Relaxed surfaces of SrCaZn2As3 (C2/m)

Miller indices refer to the conventional cell with roughly a = 16.0 Å, b = 4.3 Å, c = 12.0 Å, beta = 127.1°. A slab's termination, or an adsorbate's site, needn't be the most stable one. Unless it was free, the lattice is the bulk crystal's, which may come from another functional.

A (10-1) slab (12 As, 4 Ca, 4 Sr and 8 Zn atoms), relaxed in r2SCAN:
28
Lattice="4.2516 0 0 0 12.8958 0 0 0 26.4751" pbc="T T F"
Zn 0 5.386 8.302
As 2.126 4.106 8.43
As 0 7.778 8.572
Sr 0 10.84 8.715
Ca 0 2.207 9.211
As 2.126 0.007 9.62
Zn 2.126 7.044 9.571
Zn 2.126 4.143 10.928
As 2.126 10.747 10.983
Ca 0 8.624 11.578
As 0 3.154 11.96
As 2.126 6.59 12.069
Sr 0 0.024 12.195
Zn 0 5.489 12.875
Zn 2.126 10.744 13.6
Sr 2.126 3.314 14.28
As 0 9.643 14.406
As 2.126 0.183 14.515
Ca 2.126 7.61 14.897
As 0 5.486 15.492
Zn 0 12.09 15.547
As 0 3.331 16.855
Zn 0 9.189 16.904
Ca 2.126 1.13 17.264
Sr 2.126 5.394 17.76
As 2.126 8.456 17.903
As 0 12.127 18.045
Zn 2.126 10.847 18.173

A (10-1) slab (12 As, 4 Ca, 4 Sr and 8 Zn atoms), relaxed in r2SCAN:
28
Lattice="4.2516 0 0 0 12.8958 0 0 0 25.8828" pbc="T T F"
As 0 5.451 7.861
Zn 0 11.861 8.027
Ca 2.126 3.427 8.349
As 2.126 10.741 8.553
Sr 2.126 7.545 8.821
As 0 1.286 8.862
Zn 2.126 0.166 9.728
Zn 0 5.303 10.297
Sr 0 10.826 11.066
As 2.126 4.226 11.252
As 0 7.721 11.259
Ca 0 2.194 11.737
Zn 2.126 6.694 12.146
As 2.126 0.066 12.374
As 2.126 10.757 13.509
Zn 2.126 4.129 13.737
Ca 0 8.629 14.146
As 0 3.101 14.624
As 2.126 6.596 14.631
Sr 0 12.892 14.816
Zn 0 5.519 15.586
Zn 2.126 10.656 16.155
As 0 9.536 17.021
Sr 2.126 3.277 17.062
As 2.126 0.081 17.329
Ca 2.126 7.396 17.534
Zn 0 11.857 17.856
As 0 5.371 18.022

A (111) slab (18 As, 6 Ca, 6 Sr and 12 Zn atoms), relaxed in r2SCAN:
42
Lattice="8.2227 0 0 -2.4619 11.1554 0 0 0 25.4415" pbc="T T F"
Sr 4.423 7.528 7.907
As 1.572 8.732 8.365
Zn 3.295 10.552 8.444
As 4.986 1.655 8.839
Ca 2.481 0.173 9.013
As 5.589 10.01 9.001
Zn 6.807 3.235 9.078
As 6.214 5.563 9.423
As 0.959 2.744 9.453
Ca 3.592 4.085 9.637
As 2.2 6.795 9.889
Zn 7.714 0.911 10.279
Zn 0.368 5.059 10.255
Sr -0.668 8.122 10.739
Sr 3.237 9.514 11.316
Zn 4.686 1.533 11.396
Zn 5.658 5.472 11.875
As 0.36 10.942 11.987
Ca 1.296 2.461 12.485
As 3.983 3.71 12.538
As 6.847 1.012 12.578
As -0.157 5.042 12.904
As 5.202 7.74 12.864
Ca 2.531 6.291 12.956
As 1.004 8.966 13.455
Zn 6.391 3.279 13.566
Zn -0.86 7.218 14.046
Sr -1.873 10.394 14.125
Sr 4.494 0.63 14.702
Zn 3.458 3.693 15.187
Zn 4.335 7.841 15.163
As 1.626 1.957 15.553
Ca 0.235 4.667 15.805
As 5.835 3.189 16.019
As 2.867 6.008 15.989
Zn 5.242 5.517 16.363
Ca 1.345 8.579 16.428
As 3.998 9.897 16.44
As -1.16 7.097 16.603
Zn -1.931 9.356 16.998
As 2.255 0.02 17.076
Sr 7.626 1.224 17.534

A (100) slab (12 As, 4 Ca, 4 Sr and 8 Zn atoms), relaxed in r2SCAN:
28
Lattice="4.2516 0 0 0 11.8133 0 0 0 28.5219" pbc="T T F"
Ca 0 7.496 8.147
As 0 4.888 9.1
As 2.126 8.633 9.54
Sr 2.126 2.577 9.806
Zn 2.126 6.045 10.022
As 0 0.392 10.114
Zn 0 9.727 10.524
Zn 0 4.412 11.619
As 0 1.894 12.157
Zn 2.126 7.924 12.225
Sr 2.126 11.343 12.429
As 2.126 5.451 12.558
As 0 9.031 12.967
Ca 2.126 2.875 14.07
Ca 0 6.427 14.452
As 2.126 0.271 15.555
As 0 3.851 15.964
Sr 0 9.773 16.093
Zn 0 1.378 16.297
As 2.126 7.408 16.365
Zn 2.126 4.89 16.903
Zn 2.126 11.388 17.998
As 2.126 8.91 18.408
Zn 0 3.257 18.5
Sr 0 6.725 18.716
As 0 0.668 18.982
As 2.126 4.413 19.422
Ca 2.126 1.805 20.375

A (20-1) slab (12 As, 4 Ca, 4 Sr and 8 Zn atoms), relaxed in r2SCAN:
28
Lattice="4.2516 0 0 2.1258 9.478 0 0 0 31.6845" pbc="T T F"
As 2.126 7.532 7.83
Zn 4.252 8.758 7.987
Sr 4.252 6.228 9.84
Zn 2.126 8.739 10.044
As 2.126 0.696 10.09
Ca 4.252 2.466 10.999
As 2.126 4.538 11.556
As 2.126 7.019 12.138
Ca 4.252 9.077 12.876
As 4.252 1.566 13.722
Zn 2.126 2.943 13.696
Sr 4.252 5.505 13.975
Zn 2.126 9.45 15.622
As 4.252 8.113 15.775
As 2.126 4.187 15.909
Zn 4.252 2.85 16.062
Sr 2.126 6.795 17.709
As 4.252 1.256 17.963
Zn 4.252 9.357 17.988
Ca 2.126 3.223 18.808
As 4.252 5.281 19.547
As 4.252 7.761 20.129
Ca 4.252 0.355 20.685
As 2.126 2.126 21.594
Zn 4.252 3.561 21.64
Sr 2.126 6.072 21.845
Zn 2.126 3.542 23.697
As 4.252 4.768 23.855
